Relaxed structures: Fm-3m Rh2P(100) on R-3m Ba3Nb2O8(01-12)

6 cells of Rh2P(100) on 2 of Ba3Nb2O8(01-12), with [011] along [01-1-1]; the film is strained by +3.0% and +1.8% in the plane and −0.7% along its normal. The learned potential PET-MAD placed the film on the substrate, for up to three pairs of terminations. DFT then relaxed up to 6 Å on each side of the interface, with the rest of the substrate held and the rest of the film rigid, and the same atoms of each slab alone.

The interface (24 Ba, 16 Nb, 64 O, 30 P and 60 Rh atoms), relaxed in r2SCAN+rVV10:
194
Lattice="0 7.9162 0 -12.0121 0 0 0 0 46.08" pbc="T T F"
O -6.554 5.894 6.935
O -0.548 5.894 6.935
Ba -8.877 4.947 7.511
Ba -2.871 4.947 7.511
O -6.55 0.85 7.902
O -0.544 0.85 7.902
Nb -6.055 7.051 8.269
Nb -0.049 7.051 8.269
O -10.221 6.821 8.737
O -4.215 6.821 8.737
O -10.353 3.398 9.1
O -4.347 3.398 9.1
O -7.542 3.591 9.232
O -1.536 3.591 9.232
Ba -8.752 1.135 9.379
Ba -2.746 1.135 9.379
O -7.221 6.671 9.68
O -1.215 6.671 9.68
Nb -11.928 3.256 10.084
Nb -5.923 3.256 10.084
O -6.07 1.651 10.982
O -0.064 1.651 10.982
Ba -8.991 5.156 11.127
Ba -2.985 5.156 11.127
O -11.775 4.549 11.4
O -5.769 4.549 11.4
O -9.079 7.822 11.736
O -3.073 7.822 11.736
Ba -6.01 7.215 12.092
Ba -0.004 7.215 12.092
O -8.968 2.883 12.292
O -2.962 2.883 12.292
Nb -9.009 1.216 13.057
Nb -3.003 1.216 13.057
O -10.517 5.683 13.769
O -7.501 5.683 13.769
O -4.511 5.683 13.769
O -1.495 5.683 13.769
Ba -6.006 3.359 13.941
Ba 0 3.359 13.941
O -10.517 1.036 14.113
O -7.501 1.036 14.113
O -4.511 1.036 14.113
O -1.495 1.036 14.113
Nb -9.009 5.503 14.826
Nb -3.003 5.503 14.826
O -9.009 3.849 15.631
O -3.003 3.849 15.631
Ba -6.006 7.45 15.805
Ba 0 7.45 15.805
O -9.009 6.827 16.117
O -3.003 6.827 16.117
O -6.006 2.17 16.441
O 0 2.17 16.441
Ba -9.009 1.547 16.753
Ba -3.003 1.547 16.753
O -6.006 5.148 16.927
O 0 5.148 16.927
Nb -6.006 3.494 17.733
Nb 0 3.494 17.733
O -10.504 0.045 18.445
O -7.514 0.045 18.445
O -4.498 0.045 18.445
O -1.508 0.045 18.445
Ba -9.009 5.638 18.617
Ba -3.003 5.638 18.617
O -10.504 3.314 18.789
O -7.514 3.314 18.789
O -4.498 3.314 18.789
O -1.508 3.314 18.789
Nb -6.006 7.781 19.501
Nb 0 7.781 19.501
O -6.006 6.057 20.113
O -0.004 6.114 20.272
Ba -8.987 1.786 20.522
Ba -3.023 1.786 20.522
O -0.003 1.204 20.793
O -6.004 1.115 20.89
O -9.037 4.401 21.122
O -2.985 4.403 21.122
Ba 0 3.827 21.328
Ba -6.004 3.867 21.378
O -9.221 7.35 21.484
O -2.799 7.353 21.501
Nb -9.031 5.756 22.383
Nb -2.985 5.753 22.389
Ba -0.007 7.782 23.099
O -7.4 5.69 23.245
O -10.449 2.037 23.325
O -1.562 2.052 23.325
O -7.524 2.446 23.264
O -4.491 2.453 23.275
O -10.592 5.531 23.347
O -1.42 5.523 23.346
O -4.612 5.684 23.257
Ba -5.998 0.078 23.53
Nb -8.928 2.024 24.39
Nb -3.08 2.038 24.395
Ba -12.007 3.935 24.781
Ba -6.019 4.258 24.87
O -8.369 0.338 24.983
O -3.62 0.346 24.984
O -9.11 3.573 25.47
O -2.892 3.589 25.474
Rh -8.022 0.551 27.076
Rh -3.951 0.554 27.081
Rh -0.023 0.596 27.197
Rh -10.021 2.603 27.19
Rh -1.97 2.635 27.192
Rh -3.833 4.546 27.216
Rh -8.197 4.553 27.22
Rh -10.05 6.624 27.207
Rh -5.997 6.574 27.241
Rh -1.948 6.57 27.207
Rh -5.998 2.526 27.283
Rh -11.975 4.61 27.347
P -12.002 2.509 28.45
P -8.013 6.477 28.427
P -3.982 6.477 28.425
P -8.018 2.455 28.475
P -3.977 2.455 28.475
P -12.006 6.577 28.486
Rh -7.995 0.478 29.806
Rh -4 0.478 29.808
Rh -10.008 2.45 29.846
Rh -1.988 2.45 29.845
Rh -10.011 6.425 29.845
Rh -1.985 6.425 29.847
Rh -12.003 0.516 29.865
Rh -5.997 2.451 29.88
Rh -12.005 4.435 29.907
Rh -7.987 4.447 29.851
Rh -4.011 4.449 29.851
Rh -5.999 6.424 29.857
P -9.989 0.474 31.212
P -5.998 0.469 31.203
P -2.007 0.474 31.212
P -9.989 4.432 31.205
P -5.998 4.438 31.203
P -2.008 4.433 31.205
Rh -12.004 0.47 32.554
Rh -8 0.47 32.554
Rh -3.996 0.47 32.554
Rh -10.003 2.45 32.557
Rh -5.999 2.45 32.557
Rh -1.995 2.45 32.557
Rh -12.004 4.428 32.554
Rh -8 4.428 32.554
Rh -3.996 4.428 32.554
Rh -10.003 6.408 32.557
Rh -5.999 6.408 32.557
Rh -1.995 6.408 32.557
P -12.005 2.449 33.92
P -8.001 2.449 33.92
P -3.997 2.449 33.92
P -12.005 6.407 33.92
P -8.001 6.407 33.92
P -3.997 6.407 33.92
Rh -12.008 0.469 35.273
Rh -8.003 0.469 35.273
Rh -3.999 0.469 35.273
Rh -10.005 2.448 35.271
Rh -6.001 2.448 35.271
Rh -1.997 2.448 35.271
Rh -12.008 4.427 35.273
Rh -8.003 4.427 35.273
Rh -3.999 4.427 35.273
Rh -10.005 6.406 35.271
Rh -6.001 6.406 35.271
Rh -1.997 6.406 35.271
P -10.005 0.471 36.603
P -6.001 0.471 36.603
P -1.997 0.471 36.603
P -10.005 4.429 36.603
P -6.001 4.429 36.603
P -1.997 4.429 36.603
Rh -12.007 0.473 37.991
Rh -8.002 0.473 37.991
Rh -3.998 0.473 37.991
Rh -10.005 2.452 38
Rh -6 2.452 38
Rh -1.996 2.452 38
Rh -12.007 4.431 37.991
Rh -8.002 4.431 37.991
Rh -3.998 4.431 37.991
Rh -10.005 6.41 38
Rh -6 6.41 38
Rh -1.996 6.41 38
P -12.007 2.452 39.143
P -8.003 2.452 39.143
P -3.999 2.452 39.143
P -12.007 6.41 39.143
P -8.003 6.41 39.143
P -3.999 6.41 39.143

The strained slab of Fm-3m Rh2P(100) alone (30 P and 60 Rh atoms), relaxed in r2SCAN+rVV10:
90
Lattice="0 7.9162 0 -12.0121 0 0 0 0 25.6" pbc="T T F"
Rh -7.916 0.49 6.867
Rh -3.304 0.492 6.922
Rh -0.495 0.492 6.866
Rh -10.169 1.996 6.862
Rh -6.005 2.483 6.856
Rh -1.806 2.951 6.862
Rh -11.48 4.45 6.866
Rh -4.063 4.449 6.868
Rh -8.651 4.451 6.911
Rh -1.808 5.95 6.861
Rh -6.003 6.415 6.856
Rh -10.171 6.904 6.862
P -4.007 2.44 8.038
P -7.994 2.497 8.044
P -7.992 6.4 8.044
P -4.005 6.457 8.038
P -11.999 2.468 8.148
P -12 6.427 8.148
Rh -11.995 0.488 9.469
Rh -8.009 0.488 9.47
Rh -4.015 0.488 9.468
Rh -2.023 2.45 9.455
Rh -9.98 2.484 9.46
Rh -6 2.467 9.479
Rh -7.987 4.446 9.47
Rh -3.993 4.446 9.47
Rh -0.005 4.446 9.467
Rh -9.979 6.408 9.459
Rh -6.001 6.425 9.479
Rh -2.022 6.442 9.456
P -9.991 0.487 10.824
P -6.012 0.487 10.816
P -2.009 0.487 10.835
P -9.996 4.445 10.837
P -5.99 4.445 10.816
P -2.013 4.445 10.821
Rh -12.009 0.486 12.168
Rh -8.005 0.486 12.168
Rh -4.001 0.486 12.168
Rh -10.007 2.466 12.171
Rh -6.003 2.466 12.171
Rh -1.999 2.466 12.171
Rh -12.009 4.444 12.168
Rh -8.005 4.444 12.168
Rh -4.001 4.444 12.168
Rh -10.007 6.424 12.171
Rh -6.003 6.424 12.171
Rh -1.999 6.424 12.171
P -12.009 2.465 13.535
P -8.005 2.465 13.535
P -4.001 2.465 13.535
P -12.009 6.423 13.535
P -8.005 6.423 13.535
P -4.001 6.423 13.535
Rh -8.008 0.485 14.887
Rh -4.004 0.485 14.887
Rh 0 0.485 14.887
Rh -10.009 2.464 14.886
Rh -6.005 2.464 14.886
Rh -2.001 2.464 14.886
Rh -8.008 4.443 14.887
Rh -4.004 4.443 14.887
Rh 0 4.443 14.887
Rh -10.009 6.422 14.886
Rh -6.005 6.422 14.886
Rh -2.001 6.422 14.886
P -10.01 0.488 16.218
P -6.006 0.488 16.218
P -2.002 0.488 16.218
P -10.01 4.446 16.218
P -6.006 4.446 16.218
P -2.002 4.446 16.218
Rh -8.007 0.489 17.605
Rh -4.003 0.489 17.605
Rh 0.001 0.489 17.605
Rh -10.009 2.468 17.615
Rh -6.005 2.468 17.615
Rh -2.001 2.468 17.615
Rh -8.007 4.447 17.605
Rh -4.003 4.447 17.605
Rh 0.001 4.447 17.605
Rh -10.009 6.426 17.615
Rh -6.005 6.426 17.615
Rh -2.001 6.426 17.615
P -8.008 2.468 18.758
P -4.004 2.468 18.758
P 0 2.468 18.758
P -8.008 6.426 18.758
P -4.004 6.426 18.758
P 0 6.426 18.758

The interface (24 Ba, 16 Nb, 64 O, 30 P and 60 Rh atoms), relaxed in r2SCAN+rVV10:
194
Lattice="0 7.9162 0 -12.0121 0 0 0 0 46.08" pbc="T T F"
O -6.554 5.894 6.786
O -0.548 5.894 6.786
Ba -8.877 4.947 7.362
Ba -2.871 4.947 7.362
O -6.55 0.85 7.753
O -0.544 0.85 7.753
Nb -6.055 7.051 8.12
Nb -0.049 7.051 8.12
O -10.221 6.821 8.588
O -4.215 6.821 8.588
O -10.353 3.398 8.951
O -4.347 3.398 8.951
O -7.542 3.591 9.083
O -1.536 3.591 9.083
Ba -8.752 1.135 9.229
Ba -2.746 1.135 9.229
O -7.221 6.671 9.531
O -1.215 6.671 9.531
Nb -11.928 3.256 9.935
Nb -5.923 3.256 9.935
O -6.07 1.651 10.833
O -0.064 1.651 10.833
Ba -8.991 5.156 10.978
Ba -2.985 5.156 10.978
O -11.775 4.549 11.251
O -5.769 4.549 11.251
O -9.079 7.822 11.587
O -3.073 7.822 11.587
Ba -6.01 7.215 11.942
Ba -0.004 7.215 11.942
O -8.968 2.883 12.143
O -2.962 2.883 12.143
Nb -9.009 1.216 12.908
Nb -3.003 1.216 12.908
O -10.517 5.683 13.62
O -7.501 5.683 13.62
O -4.511 5.683 13.62
O -1.495 5.683 13.62
Ba -6.006 3.359 13.792
Ba 0 3.359 13.792
O -10.517 1.036 13.964
O -7.501 1.036 13.964
O -4.511 1.036 13.964
O -1.495 1.036 13.964
Nb -9.009 5.503 14.676
Nb -3.003 5.503 14.676
O -9.009 3.849 15.482
O -3.003 3.849 15.482
Ba -6.006 7.45 15.656
Ba 0 7.45 15.656
O -9.009 6.827 15.968
O -3.003 6.827 15.968
O -6.006 2.17 16.292
O 0 2.17 16.292
Ba -9.009 1.547 16.604
Ba -3.003 1.547 16.604
O -6.006 5.148 16.778
O 0 5.148 16.778
Nb -6.006 3.494 17.584
Nb 0 3.494 17.584
O -10.504 0.045 18.296
O -7.514 0.045 18.296
O -4.498 0.045 18.296
O -1.508 0.045 18.296
Ba -9.009 5.638 18.468
Ba -3.003 5.638 18.468
O -10.504 3.314 18.64
O -7.514 3.314 18.64
O -4.498 3.314 18.64
O -1.508 3.314 18.64
Nb -6.006 7.781 19.352
Nb 0 7.781 19.352
O -6.004 6.056 19.949
O 0 6.168 20.237
Ba -9.054 1.782 20.281
Ba -2.956 1.781 20.282
O 0 1.237 20.582
O -6.002 1.095 20.784
O -8.953 4.411 21.062
O -3.075 4.41 21.059
O -9.269 7.285 21.21
O -2.724 7.284 21.228
Ba -6.003 3.907 21.294
Ba -12.004 3.851 21.375
Nb -9.021 5.803 22.279
Nb -2.987 5.794 22.284
O -10.399 2.114 22.781
O -1.616 2.13 22.773
Ba -0.016 7.744 22.793
O -7.361 5.693 23.104
O -4.641 5.697 23.119
Ba -6.001 0.095 23.333
O -1.437 5.441 23.273
O -10.572 5.462 23.273
O -7.516 2.523 23.465
O -4.494 2.521 23.483
Nb -9.121 1.836 24.049
O -8.866 0.068 24.067
O -3.107 0.076 24.075
Nb -2.877 1.848 24.055
Ba -6.011 4.349 24.839
Ba -11.997 4.547 25.289
O -9.951 2.62 25.671
O -2.022 2.62 25.671
P -5.984 2.449 27.296
P -9.974 2.503 27.305
P -1.996 2.503 27.304
P -9.981 6.468 27.312
P -5.984 6.457 27.312
P -1.989 6.468 27.312
Rh -9.99 0.527 28.43
Rh -1.979 0.527 28.431
Rh -11.991 2.513 28.382
Rh -7.993 2.499 28.428
Rh -3.976 2.499 28.429
Rh -9.989 4.484 28.44
Rh -1.98 4.484 28.441
Rh -11.991 6.465 28.444
Rh -7.992 6.451 28.432
Rh -3.977 6.452 28.433
Rh -5.985 0.505 28.453
Rh -5.984 4.466 28.456
P -11.99 0.531 29.869
P -7.985 0.523 29.869
P -3.984 0.523 29.869
P -11.991 4.481 29.872
P -7.968 4.478 29.873
P -4 4.478 29.874
Rh -9.989 0.525 31.191
Rh -5.984 0.528 31.194
Rh -1.98 0.525 31.191
Rh -11.99 2.506 31.179
Rh -7.994 2.5 31.19
Rh -3.974 2.5 31.191
Rh -9.984 4.483 31.193
Rh -5.984 4.478 31.205
Rh -1.984 4.483 31.194
Rh -11.99 6.462 31.183
Rh -7.987 6.464 31.183
Rh -3.982 6.464 31.183
P -9.988 2.504 32.549
P -5.984 2.504 32.549
P -1.98 2.504 32.549
P -9.988 6.462 32.549
P -5.984 6.462 32.549
P -1.98 6.462 32.549
Rh -9.988 0.526 33.915
Rh -5.984 0.526 33.915
Rh -1.98 0.526 33.915
Rh -11.99 2.504 33.912
Rh -7.986 2.504 33.912
Rh -3.982 2.504 33.912
Rh -9.988 4.484 33.915
Rh -5.984 4.484 33.915
Rh -1.98 4.484 33.915
Rh -11.99 6.462 33.912
Rh -7.986 6.462 33.912
Rh -3.982 6.462 33.912
P -11.99 0.526 35.275
P -7.986 0.526 35.275
P -3.982 0.526 35.275
P -11.99 4.484 35.275
P -7.986 4.484 35.275
P -3.982 4.484 35.275
Rh -9.987 0.526 36.615
Rh -5.983 0.526 36.615
Rh -1.979 0.526 36.615
Rh -11.989 2.505 36.614
Rh -7.985 2.505 36.614
Rh -3.981 2.505 36.614
Rh -9.987 4.484 36.615
Rh -5.983 4.484 36.615
Rh -1.979 4.484 36.615
Rh -11.989 6.463 36.614
Rh -7.985 6.463 36.614
Rh -3.981 6.463 36.614
P -9.981 2.51 38.036
P -5.977 2.51 38.036
P -1.973 2.51 38.036
P -9.981 6.468 38.036
P -5.977 6.468 38.036
P -1.973 6.468 38.036
Rh -9.977 0.529 39.235
Rh -5.973 0.529 39.235
Rh -1.969 0.529 39.235
Rh -11.979 2.511 39.224
Rh -7.975 2.511 39.224
Rh -3.971 2.511 39.224
Rh -9.977 4.487 39.235
Rh -5.973 4.487 39.235
Rh -1.969 4.487 39.235
Rh -11.979 6.469 39.224
Rh -7.975 6.469 39.224
Rh -3.971 6.469 39.224

The strained slab of Fm-3m Rh2P(100) alone (30 P and 60 Rh atoms), relaxed in r2SCAN+rVV10:
90
Lattice="0 7.9162 0 -12.0121 0 0 0 0 25.6" pbc="T T F"
P -9.989 2.525 6.853
P -5.985 2.525 6.853
P -1.98 2.525 6.853
P -9.989 6.483 6.853
P -5.985 6.483 6.853
P -1.981 6.483 6.852
Rh -9.989 0.546 7.978
Rh -5.985 0.546 7.978
Rh -1.981 0.546 7.978
Rh -11.991 2.525 7.955
Rh -7.987 2.525 7.955
Rh -3.983 2.525 7.955
Rh -9.989 4.504 7.978
Rh -5.985 4.504 7.978
Rh -1.981 4.504 7.978
Rh -11.991 6.483 7.955
Rh -7.987 6.483 7.955
Rh -3.983 6.483 7.955
P -11.99 0.545 9.392
P -7.986 0.545 9.392
P -3.982 0.545 9.392
P -11.99 4.503 9.392
P -7.986 4.503 9.392
P -3.982 4.503 9.392
Rh -9.988 0.545 10.715
Rh -5.984 0.545 10.715
Rh -1.98 0.545 10.715
Rh -11.99 2.524 10.701
Rh -7.986 2.524 10.701
Rh -3.982 2.524 10.701
Rh -9.988 4.503 10.715
Rh -5.984 4.503 10.715
Rh -1.98 4.503 10.715
Rh -11.99 6.482 10.701
Rh -7.986 6.482 10.701
Rh -3.982 6.482 10.701
P -9.987 2.524 12.069
P -5.983 2.524 12.069
P -1.979 2.524 12.069
P -9.987 6.482 12.069
P -5.983 6.482 12.069
P -1.979 6.482 12.069
Rh -9.987 0.546 13.436
Rh -5.983 0.546 13.436
Rh -1.979 0.546 13.436
Rh -11.989 2.523 13.433
Rh -7.985 2.523 13.433
Rh -3.981 2.523 13.433
Rh -9.987 4.504 13.436
Rh -5.983 4.504 13.436
Rh -1.979 4.504 13.436
Rh -11.989 6.482 13.433
Rh -7.985 6.482 13.433
Rh -3.981 6.482 13.433
P -11.989 0.546 14.796
P -7.984 0.546 14.796
P -3.981 0.546 14.796
P -11.989 4.504 14.796
P -7.984 4.504 14.796
P -3.981 4.504 14.796
Rh -9.986 0.546 16.136
Rh -5.982 0.546 16.136
Rh -1.978 0.546 16.136
Rh -11.988 2.524 16.135
Rh -7.984 2.524 16.135
Rh -3.98 2.524 16.135
Rh -9.986 4.504 16.136
Rh -5.982 4.504 16.136
Rh -1.978 4.504 16.136
Rh -11.988 6.482 16.135
Rh -7.984 6.482 16.135
Rh -3.98 6.482 16.135
P -9.98 2.529 17.557
P -5.976 2.529 17.557
P -1.972 2.529 17.557
P -9.98 6.487 17.557
P -5.976 6.487 17.557
P -1.972 6.487 17.557
Rh -11.978 2.531 18.744
Rh -7.974 2.531 18.744
Rh -3.97 2.531 18.744
Rh -11.978 6.489 18.744
Rh -7.974 6.489 18.744
Rh -3.97 6.489 18.744
Rh -9.976 0.549 18.756
Rh -5.972 0.549 18.756
Rh -1.968 0.549 18.756
Rh -9.976 4.507 18.756
Rh -5.972 4.507 18.756
Rh -1.968 4.507 18.756
